Relaxed structures from a DFT study of a Ge dangling bond (backed by two Ge and one O) near the interface of Al2O3 on Ge(001)

They can include metastable forms and reference structures, such as a clean host or a free molecule. Learned potentials proposed many of the starting structures, and made any amorphous part.

A periodic cell (Al52Ge96H3O90, charge -1), relaxed in r2SCAN:
241
Lattice="11.3521 0 0 0 11.3521 0 0.9681 0.4424 29.8057" pbc="T T T"
O 8.511 8.725 0.079
Ge 4.386 4.219 0.488
Ge 7.462 1.412 0.595
Ge 2.087 1.926 0.556
Ge 10.582 4.889 0.749
Ge 1.072 6.548 0.824
Ge 7.396 7.466 0.858
Ge 9.863 9.693 0.882
Ge 3.456 0.219 1.792
Ge 5.959 2.892 1.896
Ge 0.283 3.019 1.903
Ge 5.698 8.878 1.863
Ge 3.074 5.737 1.969
Ge 8.818 5.867 2.097
Ge 0.233 8.476 2.095
Ge 8.718 0.057 2.152
Ge 1.769 10.155 3.189
Ge 7.32 4.389 3.346
Ge 4.494 7.266 3.309
Ge 10.246 1.541 3.358
Ge 4.586 1.561 3.467
Ge 1.738 4.295 3.456
Ge 7.274 9.964 3.481
Ge 10.168 7.225 3.624
Ge 3.075 8.679 4.731
Ge 0.336 0.125 4.751
Ge 8.78 2.963 4.767
Ge 5.915 5.835 4.765
Ge 5.966 0.121 4.874
Ge 3.151 2.938 4.89
Ge 0.304 5.743 4.865
Ge 8.743 8.66 4.948
Ge 4.543 4.418 6.249
Ge 10.199 4.352 6.241
Ge 1.693 7.248 6.222
Ge 4.505 10.049 6.221
Ge 10.232 10.103 6.239
Ge 1.71 1.515 6.263
Ge 7.393 1.55 6.255
Ge 7.33 7.194 6.28
Ge 8.822 0.153 7.679
Ge 0.265 2.947 7.659
Ge 5.961 2.981 7.658
Ge 3.117 5.834 7.654
Ge 8.791 5.781 7.661
Ge 0.262 8.643 7.653
Ge 5.92 8.648 7.662
Ge 3.124 11.45 7.674
Ge 4.545 1.54 9.086
Ge 10.224 1.558 9.114
Ge 1.69 4.393 9.072
Ge 7.395 4.369 9.085
Ge 4.521 7.239 9.086
Ge 10.195 7.216 9.095
Ge 1.688 10.048 9.069
Ge 7.37 10.067 9.076
Ge 5.976 5.82 10.449
Ge 5.992 0.155 10.527
Ge 3.078 2.933 10.495
Ge 8.793 2.96 10.526
Ge 11.635 5.807 10.525
Ge 3.086 8.64 10.487
Ge 8.771 8.641 10.515
Ge 11.661 11.485 10.486
Ge 4.549 4.389 11.806
Ge 10.239 4.343 11.942
Ge 7.337 7.207 11.942
Ge 4.497 10.075 11.864
Ge 10.217 10.108 11.873
Ge 1.673 1.517 11.992
Ge 7.423 1.557 12.002
Ge 1.686 7.266 11.959
Ge 3.164 5.774 13.243
Ge 5.924 3.04 13.297
Ge 8.814 5.776 13.316
Ge 5.858 8.664 13.292
Ge 11.613 8.762 13.343
Ge 3.13 11.431 13.383
Ge 8.938 11.508 13.406
Ge 11.542 2.86 13.451
Ge 1.794 4.309 14.632
Ge 7.341 10.087 14.596
Ge 4.641 1.492 14.716
Ge 4.463 7.203 14.745
Ge 10.181 7.303 14.678
Ge 7.442 4.317 14.771
Ge 1.633 10.151 14.912
Ge 10.116 1.618 15.146
Ge 11.755 5.879 15.824
Ge 6.44 0.494 15.973
Ge 6.25 6.055 15.982
Ge 8.548 8.576 16.023
Ge 3.103 2.792 16.098
Ge 2.771 8.358 16.149
Ge 7.931 2.468 16.374
Ge 0.563 0.434 16.566
O 7.455 7.238 16.672
O 1.485 7.057 16.825
H 11.035 5.186 16.996
O 1.766 1.907 17.089
O 6.378 3.134 17.38
O 9.095 9.497 17.376
H 5.925 11.508 17.359
O 3.579 9.117 17.468
O 3.582 3.544 17.644
O 5.769 5.845 17.716
O 8.704 2.315 18.065
O 11.713 10.992 18.088
O 6.473 9.152 18.197
Al 5.248 4.219 18.395
Al 6.596 7.344 18.539
Al 1.841 3.14 18.571
Al 0.99 6.75 18.587
Al 4.779 9.171 18.689
O 1.687 5.082 18.81
Al 7.05 2.407 18.986
O 11.409 3.051 18.986
Al 8.347 9.366 18.986
O 5.777 1.273 19.227
O 1.27 8.316 19.198
O 10.748 6.197 19.331
O 8.137 7.569 19.385
Al 11.699 9.773 19.387
Al 9.865 2.209 19.544
O 5.057 7.673 19.577
O 6.608 3.952 19.729
O 4.365 4.766 19.83
O 10.061 9.156 19.831
O 4.453 10.388 19.929
Al 11.198 4.57 20.039
O 7.706 10.647 20.05
O 2.493 3.001 20.225
Al 6.022 11.286 20.222
Al 2.709 4.918 20.335
Al 9.784 7.428 20.326
O 8.105 1.882 20.36
O 10.259 0.685 20.562
O 9.769 3.728 20.692
O 1.356 10.69 20.702
Al 5.626 4.416 21.138
O 2.958 6.568 21.086
Al 3.095 10.468 21.096
O 1.06 4.962 21.285
Al 4.529 7.491 21.272
Al 8.536 11.655 21.366
Al 8.413 3.106 21.626
Al 11.615 0.433 21.663
O 5.655 6.116 21.699
O 11.167 7.377 21.717
O 8.776 6.966 21.813
Al 2.726 2.381 21.874
Al 1.397 6.612 21.926
O 3.453 0.645 22.019
O 3.512 8.983 22.009
O 6.272 11.522 21.994
O 4.576 3.285 22.066
O 6.248 8.504 22.11
O 0.967 1.89 22.323
O 7.264 4.206 22.341
Al 7.075 6.969 22.284
O 8.817 1.657 22.593
O 8.501 10.326 22.69
Al 4.913 0.594 23.067
Al 10.037 7.099 23.056
Al 6.764 9.851 23.126
O 11.269 10.884 23.167
O 2.581 3.243 23.494
O 1.717 6.708 23.588
Al 4.301 3.448 23.819
Al 3.849 9.057 23.77
O 5.112 10.366 23.863
O 7.401 6.432 23.952
Al 9.759 10.243 23.995
Al 0.902 2.687 24.056
Al 7.111 4.577 24.103
O 10.387 5.776 24.222
O 9.999 8.445 24.183
O 4.832 1.817 24.323
Al 8.866 1.823 24.312
O 10.297 2.889 24.431
O 4.44 7.581 24.376
O 5.305 4.765 24.526
O 7.372 2.757 24.576
O 2.586 10.013 24.643
Al 1.045 10.909 24.575
Al 12.133 5.921 24.725
O 7.139 9.103 24.845
O 9.021 11.555 25.019
O 1.326 1.23 25.058
O 0.886 4.235 25.176
Al 9.935 4.398 25.391
Al 4.898 6.332 25.445
Al 7.649 7.449 25.384
O 11.208 10.06 25.591
O 8.158 4.712 25.673
Al 10.715 8.247 25.952
Al 5.179 1.459 26.07
O 12.015 6.972 26.142
O 6.583 11.718 26.2
Al 7.31 3.238 26.336
Al 6.43 9.958 26.289
O 9.049 7.62 26.422
Al 3.242 10.141 26.375
O 3.724 0.572 26.469
O 6.342 6.862 26.47
O 2.772 3.096 26.666
O 3.765 5.872 26.723
Al 2.129 1.44 26.781
O 5.668 2.967 26.825
Al 8.393 11.672 26.778
O 8.535 2.149 26.894
O 4.878 9.578 26.938
Al 0.916 3.842 26.956
O 10.458 4.066 27.042
O 2.752 8.497 26.956
O 1.688 10.967 27.228
Al 2.136 6.831 27.282
O 7.925 9.937 27.336
O 11.936 2.169 27.476
Al 11.264 10.56 27.458
Al 3.456 4.348 27.637
O 9.991 11.74 27.601
O 10.716 8.892 27.664
Al 10.152 2.283 27.769
O 1.769 5.09 27.87
Al 8.988 8.638 27.98
Al 6.401 6.797 28.283
Al 3.892 8.604 28.42
O 6.226 5.162 28.869
O 7.997 7.428 28.909
O 2.583 1.365 28.995
O 2.539 7.336 28.98
Al 2.136 11.038 29.003
O 5.247 7.767 29.055
H 10.984 5.082 29.171
O 11.777 10.76 29.313
O 7.373 0.787 29.45
O 9.645 2.636 29.43
O 3.94 3.77 29.373
O 3.332 9.934 29.414
Ge 5.941 10.98 29.697

A periodic cell (Al52Ge96H3O90, net moment 1 μB), relaxed in r2SCAN:
241
Lattice="11.3521 0 0 0 11.3521 0 0.9681 0.4424 29.8057" pbc="T T T"
O 8.519 8.73 0.086
Ge 4.394 4.222 0.48
Ge 7.478 1.422 0.598
Ge 2.102 1.922 0.55
Ge 10.584 4.886 0.73
Ge 1.076 6.549 0.813
Ge 7.399 7.475 0.847
Ge 9.871 9.697 0.874
Ge 3.452 0.191 1.811
Ge 5.964 2.899 1.904
Ge 0.292 3.025 1.91
Ge 5.698 8.885 1.88
Ge 3.079 5.741 1.969
Ge 8.822 5.861 2.094
Ge 0.243 8.478 2.096
Ge 8.729 0.058 2.162
Ge 1.768 10.149 3.198
Ge 7.325 4.393 3.346
Ge 4.496 7.266 3.307
Ge 10.256 1.545 3.355
Ge 4.587 1.56 3.458
Ge 1.742 4.305 3.454
Ge 7.274 9.975 3.481
Ge 10.166 7.229 3.611
Ge 3.076 8.677 4.744
Ge 0.338 0.126 4.763
Ge 8.788 2.969 4.775
Ge 5.919 5.838 4.775
Ge 5.967 0.131 4.889
Ge 3.151 2.944 4.896
Ge 0.304 5.749 4.873
Ge 8.746 8.661 4.954
Ge 10.204 4.356 6.244
Ge 1.694 7.248 6.226
Ge 4.508 10.05 6.224
Ge 10.234 10.104 6.241
Ge 1.714 1.518 6.265
Ge 7.402 1.557 6.258
Ge 4.547 4.418 6.251
Ge 7.332 7.197 6.283
Ge 8.825 0.154 7.69
Ge 0.271 2.951 7.671
Ge 5.967 2.984 7.668
Ge 3.118 5.833 7.664
Ge 8.794 5.784 7.672
Ge 0.265 8.646 7.664
Ge 5.923 8.651 7.673
Ge 3.126 11.453 7.684
Ge 4.55 1.542 9.089
Ge 10.226 1.561 9.118
Ge 1.694 4.394 9.079
Ge 7.397 4.374 9.091
Ge 4.522 7.24 9.089
Ge 10.199 7.218 9.1
Ge 1.69 10.052 9.074
Ge 7.373 10.069 9.081
Ge 5.993 0.157 10.537
Ge 3.084 2.935 10.505
Ge 8.796 2.964 10.535
Ge 5.977 5.823 10.46
Ge 11.638 5.81 10.535
Ge 3.088 8.643 10.497
Ge 8.774 8.646 10.525
Ge 11.663 11.489 10.497
Ge 4.553 4.391 11.813
Ge 10.244 4.344 11.946
Ge 7.34 7.211 11.947
Ge 4.5 10.076 11.869
Ge 10.22 10.11 11.879
Ge 1.68 1.518 11.996
Ge 7.426 1.558 12.007
Ge 1.689 7.267 11.964
Ge 5.928 3.041 13.307
Ge 3.167 5.774 13.252
Ge 8.819 5.78 13.322
Ge 5.86 8.667 13.303
Ge 11.615 8.764 13.351
Ge 3.132 11.431 13.393
Ge 8.94 11.511 13.415
Ge 11.548 2.863 13.456
Ge 1.796 4.312 14.638
Ge 7.345 10.089 14.602
Ge 4.645 1.491 14.723
Ge 4.465 7.205 14.75
Ge 10.185 7.304 14.683
Ge 7.447 4.323 14.771
Ge 1.633 10.152 14.914
Ge 10.12 1.625 15.144
Ge 11.757 5.879 15.831
Ge 6.439 0.488 15.985
Ge 6.256 6.059 15.988
Ge 8.552 8.579 16.029
Ge 3.105 2.793 16.102
Ge 2.768 8.357 16.156
Ge 7.914 2.474 16.385
Ge 0.566 0.441 16.573
O 7.462 7.239 16.67
O 1.486 7.057 16.827
H 11.034 5.185 16.999
O 1.766 1.91 17.088
O 6.377 3.135 17.376
O 9.098 9.504 17.377
H 5.928 11.522 17.379
O 3.58 9.123 17.464
O 3.584 3.547 17.644
O 5.773 5.849 17.717
O 8.702 2.317 18.063
O 11.712 10.998 18.088
O 6.473 9.152 18.193
Al 5.246 4.224 18.398
Al 6.596 7.348 18.548
Al 1.839 3.146 18.575
Al 0.992 6.754 18.594
Al 4.78 9.175 18.689
O 1.689 5.085 18.81
Al 7.05 2.408 18.99
O 11.408 3.056 18.983
Al 8.35 9.369 18.989
O 5.779 1.27 19.218
O 1.274 8.324 19.192
O 10.75 6.202 19.332
O 8.139 7.573 19.387
Al 11.7 9.777 19.39
Al 9.866 2.213 19.544
O 5.057 7.676 19.576
O 6.605 3.954 19.725
O 4.364 4.772 19.83
O 10.063 9.159 19.831
O 4.453 10.392 19.927
Al 11.197 4.574 20.04
O 7.706 10.651 20.049
O 2.493 3.005 20.225
Al 6.022 11.287 20.222
Al 2.709 4.922 20.338
Al 9.785 7.431 20.328
O 8.105 1.886 20.36
O 10.259 0.689 20.558
O 9.769 3.731 20.691
O 1.356 10.694 20.7
Al 5.626 4.42 21.139
O 2.958 6.572 21.086
Al 3.095 10.472 21.094
O 1.06 4.966 21.286
Al 4.529 7.495 21.271
Al 8.538 11.658 21.363
Al 8.415 3.11 21.626
Al 11.614 0.437 21.66
O 5.656 6.12 21.698
O 11.169 7.381 21.718
O 8.778 6.969 21.815
Al 2.725 2.383 21.873
Al 1.398 6.616 21.928
O 3.452 0.648 22.019
O 3.513 8.987 22.007
O 6.271 11.524 21.993
O 4.576 3.288 22.064
O 6.247 8.508 22.11
O 0.965 1.893 22.322
O 7.263 4.207 22.341
Al 7.075 6.973 22.284
O 8.821 1.66 22.59
O 8.501 10.33 22.687
Al 4.912 0.598 23.067
Al 10.04 7.102 23.056
Al 6.764 9.857 23.121
O 11.267 10.885 23.162
O 2.58 3.247 23.493
O 1.72 6.714 23.59
Al 4.301 3.453 23.814
Al 3.852 9.061 23.765
O 5.114 10.372 23.868
O 7.399 6.434 23.952
Al 9.757 10.245 23.989
Al 0.901 2.691 24.051
Al 7.114 4.579 24.103
O 10.389 5.781 24.227
O 10.001 8.449 24.184
O 4.833 1.823 24.321
Al 8.869 1.827 24.306
O 10.298 2.893 24.435
O 4.442 7.588 24.379
O 5.307 4.767 24.525
O 7.375 2.758 24.58
O 2.588 10.014 24.641
Al 1.046 10.908 24.565
Al 12.136 5.923 24.725
O 7.144 9.11 24.843
O 9.024 11.56 25.017
O 1.325 1.23 25.05
O 0.889 4.238 25.178
Al 9.937 4.403 25.394
Al 4.904 6.335 25.439
Al 7.652 7.455 25.378
O 11.215 10.062 25.59
O 8.159 4.714 25.676
Al 10.722 8.248 25.949
Al 5.179 1.467 26.065
O 12.022 6.972 26.147
O 6.583 11.727 26.202
Al 7.31 3.242 26.338
Al 6.43 9.966 26.28
O 9.052 7.624 26.42
Al 3.246 10.142 26.368
O 3.727 0.573 26.466
O 6.345 6.871 26.469
O 2.777 3.093 26.658
O 3.775 5.873 26.723
Al 2.128 1.439 26.759
O 5.664 2.976 26.83
Al 8.397 11.678 26.769
O 8.531 2.154 26.911
O 4.884 9.587 26.948
Al 0.925 3.843 26.956
O 10.464 4.068 27.047
O 2.761 8.5 26.959
O 1.693 10.969 27.227
Al 2.149 6.829 27.277
O 7.922 9.946 27.338
Al 11.266 10.564 27.446
O 11.944 2.169 27.474
Al 3.475 4.34 27.623
O 9.993 11.744 27.601
O 10.716 8.897 27.664
Al 10.158 2.285 27.764
O 1.786 5.084 27.876
Al 8.989 8.644 27.964
Al 6.401 6.808 28.277
Al 3.903 8.615 28.417
O 6.235 5.172 28.869
O 7.998 7.441 28.908
O 2.586 1.367 29.002
O 2.549 7.34 28.979
Al 2.141 11.039 28.995
O 5.254 7.777 29.065
H 10.979 5.073 29.155
O 11.781 10.765 29.313
O 9.661 2.637 29.435
O 3.959 3.759 29.374
O 3.339 9.94 29.422
O 7.372 0.795 29.477
Ge 5.953 10.981 29.669

A periodic cell (Al52Ge96H3O90, net moment 1 μB), relaxed in r2SCAN:
241
Lattice="11.3521 0 0 0 11.3521 0 0.9681 0.4424 29.8057" pbc="T T T"
O 8.558 8.749 0.059
Ge 7.079 1.214 0.504
Ge 4.381 4.275 0.475
Ge 2.08 2.112 0.559
Ge 4.442 10.454 0.641
Ge 10.533 4.944 0.706
Ge 1.059 6.589 0.796
Ge 7.446 7.471 0.796
Ge 9.918 9.71 0.877
Ge 0.168 3.033 1.849
Ge 5.816 2.841 1.879
Ge 5.665 8.685 1.916
Ge 8.607 0.045 2.024
Ge 3 5.697 1.975
Ge 2.981 0.349 2.112
Ge 8.754 5.835 2.093
Ge 0.15 8.424 2.164
Ge 10.109 1.547 3.3
Ge 7.234 4.328 3.313
Ge 1.626 4.269 3.442
Ge 4.358 7.191 3.37
Ge 1.597 10.036 3.388
Ge 7.198 9.982 3.442
Ge 4.51 1.566 3.535
Ge 10.07 7.171 3.658
Ge 0.159 0.118 4.777
Ge 8.678 2.933 4.767
Ge 5.841 5.775 4.764
Ge 2.99 8.604 4.836
Ge 5.884 0.088 4.894
Ge 3.034 2.933 4.911
Ge 0.219 5.705 4.893
Ge 8.629 8.633 4.932
Ge 1.596 1.488 6.267
Ge 7.309 1.529 6.274
Ge 10.106 4.311 6.25
Ge 4.452 4.39 6.266
Ge 1.601 7.182 6.289
Ge 7.238 7.159 6.279
Ge 4.432 10.014 6.254
Ge 10.102 10.077 6.26
Ge 8.722 0.127 7.707
Ge 11.529 2.921 7.679
Ge 5.867 2.952 7.67
Ge 3.039 5.781 7.698
Ge 8.712 5.756 7.663
Ge 5.847 8.613 7.683
Ge 11.516 8.619 7.663
Ge 3.032 11.43 7.676
Ge 4.458 1.514 9.098
Ge 10.146 1.525 9.129
Ge 1.613 4.349 9.102
Ge 7.313 4.344 9.088
Ge 4.449 7.206 9.104
Ge 10.115 7.188 9.108
Ge 1.604 10.025 9.074
Ge 7.291 10.034 9.101
Ge 3.003 2.897 10.518
Ge 8.723 2.94 10.528
Ge 5.91 5.796 10.464
Ge 11.569 5.786 10.535
Ge 3.016 8.62 10.489
Ge 8.704 8.616 10.532
Ge 5.914 11.484 10.534
Ge 11.592 11.464 10.504
Ge 4.485 4.361 11.812
Ge 10.177 4.319 11.943
Ge 4.431 10.052 11.871
Ge 10.154 10.082 11.889
Ge 1.61 1.49 12.016
Ge 7.359 1.535 12.004
Ge 1.628 7.246 11.965
Ge 7.277 7.185 11.954
Ge 3.112 5.756 13.247
Ge 5.875 3.026 13.299
Ge 8.764 5.756 13.316
Ge 5.805 8.649 13.297
Ge 11.57 8.746 13.352
Ge 3.079 11.411 13.396
Ge 8.875 11.49 13.414
Ge 11.486 2.849 13.46
Ge 1.747 4.295 14.639
Ge 7.286 10.067 14.612
Ge 4.608 1.473 14.716
Ge 4.429 7.179 14.744
Ge 10.146 7.274 14.671
Ge 7.409 4.29 14.768
Ge 1.599 10.132 14.923
Ge 10.082 1.595 15.152
Ge 11.721 5.867 15.839
Ge 6.401 0.482 15.992
Ge 6.232 6.04 15.974
Ge 8.533 8.56 16.009
Ge 3.083 2.785 16.09
Ge 2.758 8.347 16.149
Ge 7.919 2.446 16.378
Ge 0.55 0.435 16.566
O 7.449 7.217 16.666
O 1.463 7.052 16.819
H 11.008 5.186 17.019
O 1.758 1.9 17.088
O 6.388 3.128 17.377
O 9.12 9.474 17.351
H 5.852 11.505 17.367
O 3.597 9.105 17.45
O 3.58 3.538 17.634
O 5.758 5.843 17.706
O 8.719 2.325 18.068
O 11.709 11.006 18.091
O 6.503 9.153 18.174
Al 5.259 4.215 18.386
Al 6.622 7.34 18.519
Al 1.862 3.144 18.572
Al 1.007 6.759 18.586
Al 4.808 9.174 18.663
O 1.706 5.093 18.814
Al 7.08 2.435 18.996
O 11.433 3.069 18.983
Al 8.37 9.373 18.962
O 1.297 8.328 19.186
O 5.792 1.322 19.257
O 10.773 6.208 19.338
O 8.158 7.576 19.381
Al 11.726 9.783 19.38
Al 9.894 2.234 19.539
O 5.091 7.68 19.558
O 6.64 3.99 19.704
O 4.388 4.763 19.825
O 10.086 9.17 19.819
O 4.491 10.399 19.902
Al 11.236 4.584 20.046
O 7.742 10.684 19.999
O 2.515 3.011 20.229
Al 6.055 11.301 20.195
Al 2.736 4.932 20.328
Al 9.811 7.445 20.313
O 8.138 1.913 20.375
O 10.303 0.711 20.556
O 9.818 3.737 20.712
O 1.403 10.712 20.681
Al 5.665 4.431 21.12
O 2.999 6.589 21.062
Al 3.142 10.491 21.077
Al 4.571 7.505 21.249
Al 8.573 0.329 21.329
O 1.1 4.98 21.293
Al 11.674 0.462 21.641
Al 8.474 3.108 21.66
O 5.686 6.127 21.693
O 11.227 7.409 21.706
O 8.829 6.997 21.818
Al 2.782 2.404 21.878
Al 1.45 6.635 21.916
O 3.513 0.662 22.013
O 3.562 9.007 21.997
O 6.326 11.515 21.973
O 4.611 3.305 22.063
O 6.281 8.505 22.086
O 1.037 1.894 22.345
O 7.31 4.236 22.313
Al 7.118 6.972 22.263
O 8.873 1.643 22.611
O 8.549 10.302 22.593
Al 10.109 7.125 23.042
Al 4.979 0.614 23.052
Al 6.814 9.86 23.073
O 11.358 10.89 23.148
O 2.63 3.27 23.521
O 1.806 6.72 23.574
Al 3.917 9.091 23.747
Al 4.359 3.47 23.815
Al 9.815 10.231 23.837
O 7.447 6.441 23.937
O 5.191 10.387 23.861
Al 0.955 2.709 24.067
Al 7.172 4.593 24.079
O 10.467 5.825 24.221
O 10.113 8.492 24.159
O 4.912 1.841 24.308
Al 8.956 1.832 24.347
O 10.394 2.912 24.385
O 4.498 7.632 24.4
O 7.436 2.791 24.503
O 5.356 4.785 24.541
O 2.687 10.093 24.625
Al 1.12 10.955 24.565
Al 0.862 5.968 24.725
O 7.228 9.098 24.795
O 9.174 11.488 24.925
O 1.38 1.269 25.113
O 0.891 4.286 25.225
Al 10.055 4.414 25.368
Al 4.965 6.363 25.433
Al 7.736 7.452 25.36
O 8.267 4.72 25.637
O 11.42 10.057 25.657
Al 10.819 8.311 25.928
Al 5.334 1.476 26.04
O 12.123 7.056 26.116
O 6.729 11.714 26.102
Al 6.541 9.97 26.223
Al 7.463 3.225 26.266
Al 3.36 10.248 26.327
O 9.152 7.651 26.383
O 3.839 0.662 26.466
O 6.425 6.874 26.458
O 8.753 2.068 26.558
Al 8.568 11.588 26.635
O 2.782 3.195 26.703
O 3.809 5.989 26.736
Al 2.221 1.511 26.824
O 5.871 2.931 26.838
O 4.996 9.645 26.917
Al 0.937 3.893 27.012
O 2.855 8.625 26.974
O 10.475 4.048 27.068
Al 2.185 6.965 27.291
O 8.026 9.94 27.286
O 1.862 11.028 27.309
Al 11.438 10.541 27.484
O 11.992 2.208 27.577
Al 3.433 4.49 27.633
O 10.106 11.688 27.603
Al 10.174 2.236 27.723
O 10.818 8.892 27.684
O 1.769 5.222 27.879
Al 9.087 8.653 27.941
Al 6.502 6.801 28.263
Al 4.092 8.682 28.32
O 8.093 7.444 28.86
O 2.747 1.456 29.002
O 6.361 5.22 28.957
O 2.584 7.549 29.001
O 5.369 7.814 29.03
H 10.905 5.108 29.141
Al 2.357 11.126 29.055
O 9.121 2.427 29.174
O 3.981 3.938 29.274
O 3.859 10.198 29.369
O 12.012 10.686 29.375
O 6.7 0.537 29.646
